Relaxed structures: amorphous SiO2/HfO2 with an oxide layer of 75% Sc and 25% Dy

Each slab has the added oxide between SiO2 below and HfO2 above. Learned potentials melted, quenched and relaxed it. DFT then relaxed only its middle, for up to 12 steps.

A slab (Dy2Hf24O108Sc6Si24), relaxed in r2SCAN:
164
Lattice="10.5 0 0 0 10.5 0 0 0 29" pbc="T T F"
O 8.34 2.939 5.251
O 9.342 5.638 5.49
O 2.795 9.296 5.681
O 4.373 0.968 5.839
O 0.444 3.66 5.849
O 0.24 7.899 5.814
Si 9.357 4.074 5.937
O 2.63 5.498 5.955
O 7.881 7.636 6.211
O 5.598 9.187 6.261
O 5.832 3.13 6.379
Si 9.432 7.019 6.358
Si 4.148 9.952 6.386
O 2.979 3.093 6.455
O 5.072 6.774 6.548
Si 1.805 4.212 6.58
Si 1.552 8.604 6.554
Si 4.413 2.364 6.687
Si 7.42 2.819 6.659
Si 6.339 7.835 6.825
Si 3.541 6.37 7.003
O 8.438 3.956 7.335
O 2.469 7.542 7.418
O 0.802 9.751 7.417
O 7.462 1.465 7.592
O 9.897 6.681 7.898
O 1.189 4.68 8.037
O 3.784 10.035 7.979
O 4.423 2.023 8.275
O 3.766 5.393 8.278
O 6.7 7.83 8.403
O 9.77 1.144 8.643
Si 0.62 0.262 8.656
O 1.883 1.278 8.657
Si 3.447 0.871 8.84
Si 0.252 5.694 8.898
Si 8.202 1.289 9.047
O 6.304 5.403 9.463
Si 4.66 5.317 9.559
O 7.837 2.645 9.837
Si 6.359 7.051 9.8
O 9.871 4.736 9.862
O 1.061 6.653 9.968
O 4.629 6.955 10.014
O 0.732 9.86 9.972
O 7.848 0.12 10.174
O 3.827 0.801 10.405
O 3.911 4.222 10.441
O 6.822 7.642 11.217
Si 7.405 3.013 11.34
O 3.406 8.94 11.365
Si 9.802 4.54 11.492
O 5.821 2.985 11.586
Si 0.885 6.873 11.594
Si 0.629 9.924 11.573
Si 3.458 10.476 11.74
Si 8.206 0.222 11.797
O 8.22 4.282 11.828
Si 4.548 3.954 11.934
O 9.81 0.245 11.96
Hf 4 7.157 12.032
O 0.586 8.399 12.02
O 0.244 3.412 12.099
O 10.118 6.018 12.106
O 1.871 0.345 12.184
O 7.744 1.72 12.305
O 5.042 5.423 12.328
O 2.234 6.414 12.358
O 3.601 3.116 12.88
O 7.497 9.843 12.947
O 4.377 0.357 13.013
Sc 6.822 7.963 13.302
Dy 1.67 2.518 13.451
O 4.867 7.975 13.578
Sc 5.986 1.667 13.775
O 7.275 6.053 14.023
O 6.371 3.498 14.174
O 10.222 9.342 14.406
Si 6.252 4.986 14.751
Sc 3.706 10.182 14.928
O 4.767 5.466 15.091
O 2.282 8.622 15.137
O 2.238 1.028 15.15
O 7.56 1.304 15.218
O 9.653 4.582 15.176
O 0.265 6.926 15.271
O 1.606 3.601 15.368
Si 0.687 8.491 15.389
O 5.065 1.113 15.464
Sc 8.773 6.314 15.517
O 7.66 8.318 15.485
Hf 8.835 10.205 15.571
Sc 3.769 7.032 15.754
O 10.097 1.33 15.938
Sc 8.816 2.963 15.922
O 4.765 8.753 15.978
O 7.104 4.889 16.218
Hf 0.831 5.119 16.548
Hf 1.42 2.079 16.685
O 0.07 9.231 16.837
O 2.259 6.479 17.033
Hf 6.275 1.32 17.053
Hf 6.341 8.547 17.183
O 7.71 10.144 17.29
O 10.305 3.381 17.413
O 9.695 6.086 17.379
O 4.906 6.673 17.49
O 7.861 2.44 17.697
O 5.226 3.102 17.671
O 2.253 3.908 17.941
O 5.335 10.26 17.891
Hf 6.084 5.05 18
O 2.579 1.222 18.189
O 7.245 7.062 18.226
Hf 0.265 9.779 18.785
O 2.061 9.027 18.905
Hf 3.662 3.018 18.999
Dy 3.274 6.732 19.002
Hf 9.169 3.076 19.096
O 7.656 4.666 19.149
Hf 8.892 6.4 19.143
Hf 3.771 10.156 19.161
O 10.162 1.217 19.444
O 4.586 4.846 19.521
O 9.93 8.209 19.563
O 4.641 8.372 19.602
O 4.689 1.377 19.718
O 10.138 4.801 19.68
O 3.514 3.054 21.266
O 8.765 3.054 21.256
O 3.515 6.553 21.267
O 8.766 6.553 21.256
O 3.514 10.056 21.267
O 8.764 10.055 21.257
O 6.039 3.049 21.462
O 0.792 3.051 21.457
O 6.04 6.548 21.46
O 0.793 6.551 21.455
O 0.791 10.049 21.458
O 6.039 10.049 21.462
Hf 10.179 1.3 21.741
Hf 10.178 4.8 21.741
Hf 10.179 8.299 21.741
Hf 4.926 1.3 21.753
Hf 4.926 4.799 21.753
Hf 4.928 8.299 21.752
Hf 2.261 3.049 22.849
Hf 7.516 3.048 22.843
Hf 2.261 6.549 22.849
Hf 7.515 6.548 22.842
Hf 2.262 10.048 22.849
Hf 7.516 10.048 22.843
O 3.556 1.303 23.226
O 8.809 1.302 23.213
O 3.556 4.8 23.225
O 8.808 4.801 23.212
O 3.556 8.302 23.223
O 8.808 8.301 23.211
O 1.115 1.3 23.269
O 6.369 1.299 23.274
O 1.114 4.801 23.271
O 6.368 4.799 23.274
O 1.114 8.298 23.271
O 6.368 8.298 23.274

A slab (Dy2Hf24O108Sc6Si24), relaxed in r2SCAN:
164
Lattice="10.5 0 0 0 10.5 0 0 0 29" pbc="T T F"
O 6.88 1.986 5.392
O 9.453 3.037 5.382
O 0.9 5.006 5.486
O 8.8 5.603 5.606
O 7.811 8.13 5.627
O 8.746 0.333 5.765
O 3.539 5.602 5.783
O 6.226 5.941 5.885
O 4.389 0.881 6.045
Si 8.409 1.913 5.968
Si 9.922 4.499 6.002
O 1.839 7.519 5.996
O 4.967 3.49 6.091
Si 2.026 5.938 6.249
Si 7.684 6.596 6.229
Si 5.539 1.998 6.315
O 10.185 8.838 6.315
O 2.057 10.131 6.296
Si 4.941 5.082 6.402
Si 8.664 9.329 6.375
Si 1.22 8.806 6.739
Si 3.386 0.126 7.086
O 8.416 2.32 7.539
O 10.035 4.465 7.631
O 1.813 5.718 7.85
O 7.998 6.759 7.843
O 3.985 9.291 7.772
O 5.978 1.661 7.861
O 8.048 9.364 7.896
O 4.933 5.23 8.005
O 3.024 1.074 8.329
O 1.68 3.224 8.428
O 1.264 8.725 8.36
Si 0.859 4.606 8.545
O 5.887 7.891 8.554
Si 7.259 2.281 8.654
Si 7.469 8.053 8.695
O 6.829 3.748 9.137
Si 4.512 8.521 9.073
Si 2.825 2.408 9.155
Si 5.366 4.376 9.248
O 4.155 3.306 9.471
O 3.733 7.195 9.558
O 7.599 1.277 9.863
Si 1.004 8.962 9.999
O 0.731 0.089 10.143
O 0.51 4.897 10.085
O 4.601 9.681 10.224
O 7.696 8.009 10.287
O 5.527 5.393 10.512
O 10.14 8.205 10.521
O 10.144 2.492 10.571
O 2.251 2.127 10.662
Si 4.119 6.331 10.888
Si 0.778 1.418 11.016
Si 10.061 4.049 11.115
O 8.633 4.74 11.053
O 2.073 8.552 11.106
O 3.086 5.194 11.245
O 4.825 1.718 11.35
Si 7.706 0.804 11.426
Si 8.821 8.594 11.381
Si 4.924 0.136 11.515
Sc 7.347 6.05 11.585
O 8.914 10.195 11.579
Sc 3.754 3.374 11.816
O 6.484 10.321 11.86
O 4.716 7.281 12.027
O 7.859 2.067 12.368
O 0.826 1.403 12.647
O 8.288 7.688 12.629
O 0.142 3.963 12.678
O 4.072 10.229 12.855
Dy 3.047 8.288 13.007
O 5.007 3.98 13.206
O 7.296 5.343 13.351
Si 1.026 2.814 13.482
O 2.6 3.197 13.47
Sc 6.903 3.276 13.526
O 3.101 6.545 14.368
Sc 7.189 7.173 14.474
O 5.128 8.245 14.835
O 5.668 2.157 14.93
Dy 4.451 0.149 14.996
O 0.505 2.794 15.006
Hf 4.174 3.677 15
O 8.06 2.953 15.161
Si 4.305 6.921 15.368
Sc 9.398 4.225 15.516
O 5.467 5.733 15.485
O 7.774 8.77 15.537
O 2.658 9.491 15.485
O 3.219 1.929 15.671
O 8.235 5.885 15.799
O 2.656 4.433 16.091
Sc 6.88 2.188 16.649
Hf 1.705 2.338 16.831
O 3.605 7.012 16.878
O 5.545 0.209 16.969
O 0.458 0.445 17.035
O 5.455 3.803 17.063
O 0.236 4.263 17.103
Hf 7.112 9.32 17.231
Hf 6.887 5.462 17.261
O 0.88 7.437 17.296
Hf 1.863 9.408 17.254
Hf 1.971 5.617 17.523
O 6.25 7.428 17.467
O 8.053 0.761 17.595
O 8.048 3.663 17.631
O 2.757 0.774 17.908
O 2.54 3.421 18.344
O 8.668 8.948 18.443
O 8.548 5.972 18.525
Hf 9.732 0.36 18.614
O 3.345 8.979 18.609
Hf 4.485 0.289 18.747
Hf 4.616 7.393 18.703
Hf 4.395 3.919 18.817
Hf 9.616 4.116 18.772
Hf 9.93 7.44 18.753
O 3.316 5.765 18.994
O 10.474 2.225 19.096
O 5.386 2.12 19.207
O 5.813 5.523 19.173
O 0.541 5.643 19.244
O 5.799 9.217 19.235
O 0.541 9.257 19.21
O 4.544 0.423 20.875
O 9.793 0.421 20.871
O 4.543 3.921 20.875
O 9.792 3.916 20.867
O 4.543 7.421 20.874
O 9.791 7.42 20.867
O 1.824 0.42 21.066
O 7.073 0.425 21.069
O 1.823 3.922 21.062
O 7.072 3.923 21.069
O 1.822 7.421 21.067
O 7.072 7.424 21.074
Hf 0.708 2.17 21.348
Hf 0.71 5.669 21.349
Hf 5.958 2.174 21.358
Hf 5.96 5.673 21.359
Hf 0.71 9.171 21.351
Hf 5.961 9.175 21.357
Hf 3.296 0.421 22.458
Hf 8.547 0.423 22.458
Hf 3.294 3.921 22.458
Hf 8.548 3.921 22.456
Hf 3.296 7.42 22.459
Hf 8.55 7.421 22.459
O 4.593 2.171 22.835
O 9.846 2.172 22.827
O 4.594 5.672 22.834
O 9.846 5.669 22.824
O 4.594 9.17 22.83
O 9.846 9.166 22.827
O 2.151 2.173 22.874
O 7.402 2.174 22.883
O 2.151 5.67 22.88
O 7.404 5.672 22.885
O 2.152 9.172 22.881
O 7.404 9.177 22.884

A slab (Dy2Hf24O108Sc6Si24), relaxed in r2SCAN:
164
Lattice="10.5 0 0 0 10.5 0 0 0 29" pbc="T T F"
O 8.882 0.385 5.018
O 0.942 1.291 5.111
O 3.593 0.827 5.245
O 0.524 9.231 5.24
O 6.196 0.616 5.33
O 0.556 6.672 5.472
Si 10.387 0.167 5.598
O 7.774 2.646 5.811
O 2.601 3.229 5.753
Si 7.65 1.052 5.863
Si 2.325 1.642 5.854
O 9.667 4.363 5.969
O 2.803 8.039 5.977
Si 1.197 8.036 6.093
Si 4.857 0.524 6.228
O 7.023 5.058 6.234
O 5.389 7.23 6.16
Si 0.125 5.529 6.538
Si 8.195 3.984 6.59
O 4.294 5.002 6.564
Si 5.708 5.776 6.821
Si 4.173 8.086 6.837
O 4.696 9.592 6.93
Si 2.924 4.26 6.968
O 10.269 0.291 7.208
O 1.544 5.079 7.198
O 7.701 0.554 7.415
O 2.305 1.253 7.457
O 4.858 1.587 7.486
O 9.619 6.216 7.632
O 0.794 8.129 7.69
O 8.791 8.791 8.112
Si 8.999 10.402 8.118
O 8.339 3.732 8.186
O 3.883 7.493 8.331
Si 3.509 1.893 8.364
O 3.242 3.494 8.373
O 5.988 5.991 8.409
Si 9.894 7.629 8.369
O 9.117 1.034 9.319
Si 9.181 2.727 9.331
Si 4.875 6.713 9.348
O 0.265 3.055 9.516
O 3.184 1.383 9.848
O 10.086 7.546 9.95
O 3.985 5.69 10.225
O 5.44 7.78 10.414
Sc 1.861 2.665 10.607
O 8.448 3.189 10.678
O 6.063 4.323 10.976
O 7.854 7.289 11.33
Si 4.573 4.73 11.397
Si 9.449 7.699 11.442
O 6.53 9.789 11.501
O 3.505 3.542 11.606
Si 6.524 8.19 11.561
O 6.388 1.932 11.702
Si 7.202 3.353 11.657
Sc 3.096 9.339 11.935
O 9.249 9.251 11.891
O 4.388 0.215 12.365
O 10.457 6.92 12.382
Si 6.073 0.564 12.545
O 1.732 1.921 12.515
O 1.553 9.906 12.825
O 9.867 0.931 12.947
O 4.659 5.439 12.855
O 3.282 7.643 12.909
O 7.739 4.008 13.02
O 5.934 7.778 13.04
Sc 3.743 2.179 13.187
Si 8.933 10.143 13.201
Si 0.914 0.795 13.393
O 7.45 0.264 13.504
Si 4.614 6.923 13.498
O 5.492 1.466 13.993
Sc 1.025 6.48 13.978
O 9.209 9.242 14.537
O 3.043 2.814 14.804
O 9.913 5.737 14.806
Hf 8.287 4.456 14.907
O 0.9 0.81 15.011
O 4.573 6.804 15.098
O 8.662 2.392 15.157
O 1.334 7.881 15.259
Hf 6.853 1.627 15.439
O 6.465 3.707 15.499
O 7.267 6.271 15.521
O 1.881 4.982 15.68
Hf 7.896 8.178 15.822
O 6.89 9.998 16.008
Si 2.785 3.691 16.125
Sc 0.334 9.532 16.116
Hf 5.593 5.413 16.525
Dy 10.353 2.319 16.608
Dy 3.2 7.951 16.588
O 4.253 3.883 16.829
Sc 0.175 6.048 16.807
O 9.562 7.964 16.84
O 9.25 4.302 16.886
O 9.619 0.429 17.295
O 1.955 2.866 17.29
O 1.892 9.682 17.306
O 6.158 1.517 17.403
O 4.358 6.423 17.715
O 1.745 6.829 17.726
O 7.161 8.124 17.709
O 4.429 9.534 17.752
O 6.604 4.562 18.041
Hf 6.287 9.984 17.965
O 9.807 6.113 18.625
Hf 5.456 2.99 18.673
O 10.129 2.712 18.881
Hf 8.633 4.442 18.936
Hf 8.859 7.832 19.025
Hf 2.761 10.035 19.041
Hf 2.843 6.096 19.167
Hf 9.757 0.536 19.329
O 3.856 1.345 19.271
O 10.322 9.148 19.322
Hf 1.862 2.897 19.392
O 3.87 4.231 19.393
O 1.374 4.751 19.524
O 7.719 9.962 19.498
O 1.26 0.886 19.572
O 7.379 2.784 19.553
O 3.215 8.106 19.598
O 7.656 6.224 19.692
O 5.333 9.811 20.62
O 5.311 2.805 20.808
O 5.25 6.324 20.791
O 8.827 1.036 21.189
O 8.776 4.414 21.152
O 8.699 8.062 21.197
O 2.831 2.769 21.323
O 2.896 6.226 21.334
Hf 4.342 8.074 21.35
O 2.926 9.927 21.32
Hf 4.36 1.046 21.379
Hf 4.401 4.583 21.433
Hf 7.25 2.805 21.595
Hf 7.249 6.309 21.594
Hf 7.25 9.806 21.597
O 6.36 1.056 22.22
O 6.361 4.557 22.212
O 6.359 8.056 22.221
O 0.335 2.796 22.251
O 0.334 6.302 22.253
O 0.334 9.8 22.262
Hf 9.771 1.054 22.967
Hf 9.773 4.555 22.954
Hf 9.772 8.055 22.963
O 3.412 1.052 23.14
O 3.414 4.556 23.139
Hf 2.085 2.801 23.187
Hf 2.086 6.303 23.189
O 3.416 8.055 23.151
Hf 2.087 9.8 23.193
O 8.557 2.804 23.314
O 8.556 6.298 23.309
O 8.555 9.8 23.32
O 1.046 1.055 24.036
O 1.047 4.55 24.027
O 1.045 8.049 24.034

A slab (Dy2Hf24O108Sc6Si24), relaxed in r2SCAN:
164
Lattice="10.5 0 0 0 10.5 0 0 0 29" pbc="T T F"
O 8.595 2.858 5.292
O 0.786 3.398 5.468
O 10.207 0.818 5.556
O 5.875 2.416 5.613
O 2.65 5.409 5.63
O 3.262 2.797 5.767
O 3.583 8.041 5.84
O 1.741 9.798 5.832
Si 10.053 2.413 5.894
O 4.184 0.282 6.052
Si 7.246 3.088 6.193
Si 2.167 3.931 6.171
Si 4.482 1.883 6.297
O 9.866 8.601 6.25
O 5.073 6.066 6.404
Si 3.532 6.531 6.444
O 7.477 7.368 6.442
Si 3.209 9.513 6.428
Si 0.245 10.005 6.366
O 7.181 4.684 6.476
Si 6.567 6.095 6.979
Si 8.673 8.107 7.274
O 10.048 2.59 7.504
O 7.49 2.323 7.602
O 2.063 4.099 7.806
O 4.572 2.184 7.886
O 2.935 6.519 7.965
O 3.147 9.309 8.03
O 0.291 10.341 7.956
O 8.343 9.506 8.069
Si 8.811 2.454 8.524
O 8.938 7.068 8.543
O 6.499 6.269 8.6
Si 2.335 5.307 8.876
O 8.525 4.141 8.99
Si 9.527 10.202 8.966
Si 8.079 5.755 9.155
Si 4.791 1.724 9.444
O 9.074 1.197 9.487
O 0.773 5.482 9.503
Si 3.569 9.271 9.578
O 4.117 0.276 9.837
O 6.352 1.651 9.96
O 3.172 5.693 10.236
O 4.593 8.08 10.155
O 9.997 9.279 10.165
O 4.126 2.905 10.328
O 2.314 8.491 10.349
O 8.601 5.971 10.711
Si 10.316 5.665 10.81
Si 3.32 7.227 10.835
Si 6.819 1.625 11.538
O 10.231 4.266 11.601
O 0.263 7.037 11.571
Si 10.289 8.621 11.611
O 8.012 2.696 11.823
O 7.287 0.119 11.911
Si 4.134 2.811 11.977
O 8.733 8.415 12.185
O 5.478 1.935 12.384
O 2.774 2.102 12.407
O 3.233 7.09 12.425
Si 9.269 3.392 12.631
O 0.564 9.614 12.564
O 4.321 4.213 12.743
Sc 7.853 6.585 13.004
Si 7.741 9.502 12.971
O 10.274 2.283 13.212
O 6.655 8.398 13.464
O 1.682 5.093 13.601
O 6.477 5.456 13.735
Si 2.479 6.449 13.749
Sc 1.794 3.083 13.762
O 8.777 4.407 13.783
Sc 0.115 0.4 13.986
O 8.66 10.145 14.14
O 1.557 7.624 14.397
Hf 4.791 4.554 14.649
O 3.744 6.303 14.793
O 8.622 6.822 14.844
O 1.492 1.468 14.927
O 3.496 3.081 15.106
Dy 5.112 8.211 15.25
O 3.183 9.58 15.364
Hf 7.663 5.053 15.47
Si 1.826 8.682 15.59
O 6.275 3.539 15.686
O 0.468 9.611 15.706
Sc 3.222 1.23 15.851
Dy 8.636 8.699 15.903
O 6.512 9.675 15.936
O 6.16 6.391 15.997
O 1.987 7.917 17.018
O 4.73 1.231 17.473
O 2.126 1.387 17.537
O 7.496 4.814 17.538
O 10.113 4.74 17.635
O 4.869 8.221 17.617
O 7.281 1.286 17.675
O 2.079 4.694 17.659
O 7.425 8.183 17.726
O 10.026 8.175 17.691
O 10.09 1.334 17.753
O 4.887 4.754 17.756
Hf 6.153 3.014 17.861
Hf 6.181 10.024 17.91
Hf 0.919 6.416 18.011
Sc 0.748 10.103 17.978
Hf 0.905 3.015 18.109
Hf 6.115 6.507 18.07
O 2.372 9.928 19.125
Hf 3.505 1.19 19.188
Hf 8.691 1.271 19.208
Hf 3.492 4.754 19.203
Hf 8.773 4.767 19.22
Sc 3.562 8.274 19.243
O 2.36 6.56 19.339
Hf 8.76 8.235 19.286
O 7.597 3.079 19.359
O 7.627 9.996 19.394
O 2.347 2.962 19.511
O 7.618 6.451 19.504
O 4.898 2.913 19.567
O 4.894 10.079 19.62
O 10.135 3.056 19.692
O 4.862 6.474 19.688
O 10.174 6.466 19.66
O 10.118 9.988 19.663
O 3.744 1.245 21.341
O 8.994 1.251 21.335
O 3.74 4.748 21.338
O 8.989 4.75 21.336
O 3.743 8.248 21.341
O 8.992 8.242 21.338
O 1.02 1.244 21.537
O 6.271 1.245 21.527
O 1.018 4.745 21.541
O 6.267 4.745 21.529
O 1.02 8.239 21.54
O 6.269 8.245 21.529
Hf 5.154 2.994 21.819
Hf 10.405 2.994 21.822
Hf 5.153 6.495 21.818
Hf 10.403 6.492 21.828
Hf 5.153 9.995 21.823
Hf 10.407 9.992 21.822
Hf 2.491 1.242 22.926
Hf 7.741 1.245 22.918
Hf 2.492 4.742 22.927
Hf 7.738 4.744 22.92
Hf 2.491 8.241 22.928
Hf 7.738 8.243 22.92
O 3.784 2.994 23.292
O 6.59 2.995 23.346
O 9.032 2.997 23.291
O 3.787 6.495 23.295
O 6.591 6.495 23.344
O 9.033 6.494 23.3
O 3.784 9.997 23.298
O 6.592 9.995 23.346
O 9.033 9.998 23.289
O 1.342 2.993 23.353
O 1.344 6.492 23.359
O 1.342 9.991 23.351

A slab (Dy2Hf24O108Sc6Si24), relaxed in r2SCAN:
164
Lattice="10.5 0 0 0 10.5 0 0 0 29" pbc="T T F"
O 2.804 2.815 5.343
O 8.186 3.61 5.325
O 5.684 2.677 5.491
O 4.209 0.537 5.554
O 9.304 6.249 5.581
O 7.726 0.898 5.709
O 0.268 4.088 5.664
O 0.856 7.983 5.766
Si 4.201 2.12 5.916
Si 7.235 2.443 5.999
Si 9.264 4.665 5.998
O 8.827 8.846 6.007
O 6.186 9.282 5.987
O 3.549 8.567 6.074
Si 1.425 3.113 6.235
Si 9.853 7.605 6.317
Si 4.667 9.713 6.375
Si 7.643 9.903 6.4
O 0.707 1.694 6.629
Si 2.077 8.446 6.75
O 1.689 9.894 7.354
O 4.124 2.274 7.522
O 7.365 2.613 7.621
O 1.978 3.761 7.62
O 8.797 4.752 7.552
Si 0.971 0.713 7.912
O 10.065 7.369 7.944
O 2.145 7.383 7.982
O 4.688 10.034 7.964
O 7.71 10.076 8.011
Si 2.926 2.761 8.489
Si 7.881 3.848 8.539
O 10.11 0.345 8.674
O 1.993 1.491 8.919
Si 0.854 7.152 8.947
O 6.55 4.651 9.021
Si 8.623 10.473 9.25
O 7.811 6.948 9.415
Si 4.838 10.129 9.54
O 8.773 3.545 9.85
O 3.529 3.375 9.853
O 0.49 5.819 9.905
O 7.897 1.162 10.033
Si 6.832 5.867 10.046
O 5.953 9.072 10.037
O 5.298 1.084 10.088
O 0.657 8.238 10.111
O 3.464 9.747 10.33
O 8.917 9.406 10.388
O 5.464 6.532 10.603
Sc 9.124 7.501 10.746
Si 6.609 1.407 10.98
O 1.178 3.529 11.119
Si 5.849 7.986 11.23
Si 2.835 3.704 11.274
Si 1.04 5.145 11.298
O 6.702 2.955 11.407
Si 8.145 3.733 11.371
O 7.728 5.321 11.359
O 2.674 5.343 11.463
Dy 0.299 9.965 11.595
O 7.276 7.822 11.952
Si 3.538 9.507 11.95
O 6.684 0.513 12.328
O 4.735 8.479 12.287
O 2.101 8.969 12.38
O 9.135 3.366 12.526
O 3.361 2.911 12.562
O 3.81 0.396 12.698
O 9.31 0.515 12.683
O 0.345 5.681 12.684
O 9.882 8.119 12.727
O 1.263 1.239 12.902
Si 2.812 1.54 13.287
Si 7.895 0.381 13.411
Sc 1.432 7.598 13.675
Sc 8.093 7.604 13.692
Sc 9.992 2.149 13.883
O 3.216 6.942 14.116
O 7.649 9.46 14.183
Si 10.291 5.29 14.286
O 8.718 5.721 14.496
O 8.01 1.417 14.638
O 0.213 3.834 14.694
O 2.934 1.444 14.895
O 0.534 6.484 15.142
O 6.538 7.119 15.222
O 1.308 9.031 15.214
Hf 4.414 7.029 15.562
O 0.206 1.356 15.818
Hf 1.84 0.229 16.008
Dy 6.683 10.166 16.034
O 4.644 8.958 16.203
O 4.733 5.227 16.285
Sc 7.673 5.933 16.32
O 5.528 1.335 16.556
Sc 0.679 7.813 16.752
O 2.56 7.254 17.167
O 9.235 6.91 17.283
O 8.292 0.137 17.49
Hf 9.763 1.45 17.579
O 8.849 3.174 17.561
O 3.148 0.107 17.703
O 0.654 10.11 17.711
O 3.317 3.362 17.88
O 6.918 5.144 17.997
O 6.632 8.762 17.972
Hf 4.578 1.701 18.142
Hf 4.904 4.907 18.166
Hf 4.66 8.9 18.19
O 4.59 6.9 18.576
O 0.747 1.867 18.974
O 5.768 3.122 18.955
O 0.723 7.856 18.962
O 5.489 0.125 19.145
O 0.96 5.269 19.069
Hf 7.74 3.508 19.155
Hf 2.455 6.801 19.183
Hf 9.562 6.814 19.225
Hf 1.865 0.021 19.32
Hf 1.94 3.516 19.334
Hf 7.471 10.125 19.273
O 8.416 1.54 19.709
O 3.139 8.786 19.734
O 3.13 1.583 19.85
O 3.426 5.018 19.82
O 8.671 8.557 19.834
O 8.788 5.06 19.881
O 2.054 3.342 21.462
O 7.304 3.35 21.465
O 2.059 6.848 21.461
O 7.307 6.847 21.466
O 7.308 10.347 21.466
O 2.057 10.354 21.465
O 4.582 3.345 21.659
O 9.832 3.348 21.661
O 4.585 6.848 21.662
O 9.835 6.846 21.655
O 4.587 10.348 21.656
O 9.834 10.347 21.663
Hf 3.468 1.596 21.949
Hf 8.72 1.597 21.949
Hf 3.472 5.096 21.945
Hf 8.719 5.097 21.95
Hf 3.473 8.598 21.947
Hf 8.721 8.596 21.95
Hf 0.806 3.346 23.049
Hf 6.053 3.346 23.049
Hf 0.807 6.845 23.044
Hf 6.056 10.347 23.049
Hf 6.057 6.846 23.052
Hf 0.806 10.347 23.051
O 2.099 1.598 23.425
O 7.348 1.599 23.42
O 2.101 5.096 23.415
O 7.35 5.098 23.424
O 2.101 8.598 23.417
O 7.351 8.597 23.422
O 4.907 1.596 23.475
O 10.158 1.597 23.477
O 4.908 5.096 23.474
O 10.16 5.099 23.474
O 4.909 8.6 23.477
O 10.16 8.594 23.475

A slab (Dy2Hf24O108Sc6Si24), relaxed in r2SCAN:
164
Lattice="10.5 0 0 0 10.5 0 0 0 29" pbc="T T F"
O 7.322 1.73 5.351
O 6.641 9.567 5.431
O 9.236 10.458 5.46
O 7.495 7.1 5.617
O 0.609 8.67 5.576
O 7.77 4.581 5.669
O 1.306 0.767 5.819
Si 7.697 0.242 5.903
O 10.034 6.24 5.882
O 4.83 7.526 6.018
O 2.22 6.694 6.076
Si 0.179 10.134 6.114
Si 6.352 8.117 6.163
O 3.028 2.708 6.29
Si 7.357 3.101 6.257
Si 8.454 5.959 6.259
O 4.219 4.967 6.379
Si 0.727 7.261 6.377
Si 3.73 6.478 6.643
O 5.844 3.1 6.875
Si 1.938 1.7 6.991
Si 4.263 3.494 7.046
O 8.655 2.882 7.186
O 7.672 0.173 7.537
O 6.643 8.289 7.746
O 0.143 10.117 7.744
O 0.671 2.4 7.792
O 8.443 6.073 7.892
O 0.541 7.594 7.977
O 2.887 0.908 8.078
O 3.634 6.554 8.241
Si 9.725 2.888 8.373
Si 7.491 9.409 8.546
O 3.903 3.24 8.638
Si 0.024 8.908 8.825
O 10.012 4.357 9.008
O 8.921 8.788 9.073
Si 8.641 5.221 9.195
Si 3.469 1.753 9.324
O 7.264 4.393 9.538
O 9.248 1.937 9.613
Si 4.05 7.128 9.735
O 4.373 8.712 9.685
O 6.726 9.845 9.868
O 4.646 0.869 9.97
O 0.902 9.538 10.019
O 5.429 6.313 10.193
O 2.151 1.692 10.302
O 8.319 6.3 10.431
Si 5.189 9.907 10.453
Si 6.629 5.383 10.699
Si 1.481 0.299 10.916
O 2.899 6.931 10.861
Si 9.257 1.737 11.223
O 0.318 6.973 11.185
O 0.112 0.888 11.674
Si 9.273 7.019 11.665
O 7.92 1.074 11.863
O 2.561 10.155 11.867
Si 1.752 6.947 12.034
O 8.659 8.421 12.033
O 5.47 9.64 12.007
O 5.371 2.54 12.228
O 9.39 3.05 12.156
O 6.658 4.839 12.151
Sc 7.342 9.763 12.593
O 9.055 5.877 12.746
O 1.932 5.476 12.77
Sc 7.215 3 12.942
O 1.704 8.001 13.255
O 2.216 1.799 13.554
Sc 0.206 2.185 13.632
Hf 4.234 2.339 13.709
Sc 2.454 10.236 13.82
Si 2.108 4.876 14.249
Si 8.46 5.882 14.237
O 4.311 0.469 14.378
O 3.591 4.212 14.465
O 7.266 6.897 14.54
O 0.837 3.908 14.633
O 8.04 4.369 14.633
O 7.478 9.903 14.642
O 0.368 10.266 14.604
O 9.057 1.911 14.718
O 6.185 2.368 14.69
O 9.853 6.37 14.998
Dy 0.741 8.125 15.352
Sc 5.97 0.427 15.542
O 2.03 5.923 15.535
O 2.723 9.08 15.666
Hf 9.238 0.215 15.808
O 5.402 8.99 16.116
Sc 7.171 7.969 16.155
Hf 7.605 3.073 16.257
Hf 0.092 5.01 16.322
Dy 4.344 5.48 16.303
O 9.185 8.676 16.465
O 7.486 1.124 16.746
Si 3.908 9.225 16.724
O 5.853 3.963 16.805
O 9.509 3.464 16.917
O 4.159 0.29 17.228
O 5.882 6.701 17.196
O 10.458 0.648 17.317
O 9.074 5.916 17.433
O 0.857 7.587 17.641
O 3.699 8.094 17.926
O 3.765 4.461 18.082
O 0.903 4.577 18.126
Hf 9.398 7.732 18.412
O 7.481 8.288 18.423
O 7.585 3.631 18.571
Hf 5.707 4.16 18.874
Hf 9.4 4.283 18.919
Hf 5.662 7.777 18.965
Hf 0.649 0.793 19.101
Hf 3.904 0.766 19.146
O 2.304 2.094 19.107
O 2.318 10.003 19.235
Hf 1.912 7.974 19.266
Hf 2.314 4.26 19.415
O 4.92 2.497 19.637
O 10.34 9.291 19.571
O 10.16 2.536 19.68
O 5.324 5.97 19.709
O 9.846 6.137 19.739
O 4.971 9.582 19.68
O 2.527 6.185 19.757
O 1.056 0.776 21.309
O 6.306 0.776 21.298
O 1.055 4.274 21.305
O 6.303 4.279 21.298
O 1.057 7.78 21.304
O 6.305 7.776 21.296
O 3.778 0.78 21.491
O 9.031 0.777 21.498
O 3.774 4.277 21.49
O 9.029 4.278 21.498
O 3.779 7.778 21.498
O 9.027 7.78 21.493
Hf 4.894 2.529 21.777
Hf 10.146 2.528 21.79
Hf 4.892 6.027 21.78
Hf 10.142 6.03 21.784
Hf 4.894 9.529 21.778
Hf 10.146 9.527 21.789
Hf 2.313 0.777 22.889
Hf 7.558 0.776 22.884
Hf 2.308 4.276 22.888
Hf 7.555 4.277 22.884
Hf 2.308 7.777 22.889
Hf 7.555 7.777 22.883
O 1.014 2.529 23.266
O 3.458 2.527 23.307
O 6.262 2.53 23.251
O 8.703 2.527 23.311
O 1.01 6.031 23.256
O 3.453 6.023 23.308
O 6.258 6.028 23.255
O 8.7 6.03 23.308
O 1.016 9.526 23.264
O 3.458 9.53 23.307
O 6.262 9.528 23.252
O 8.704 9.525 23.311
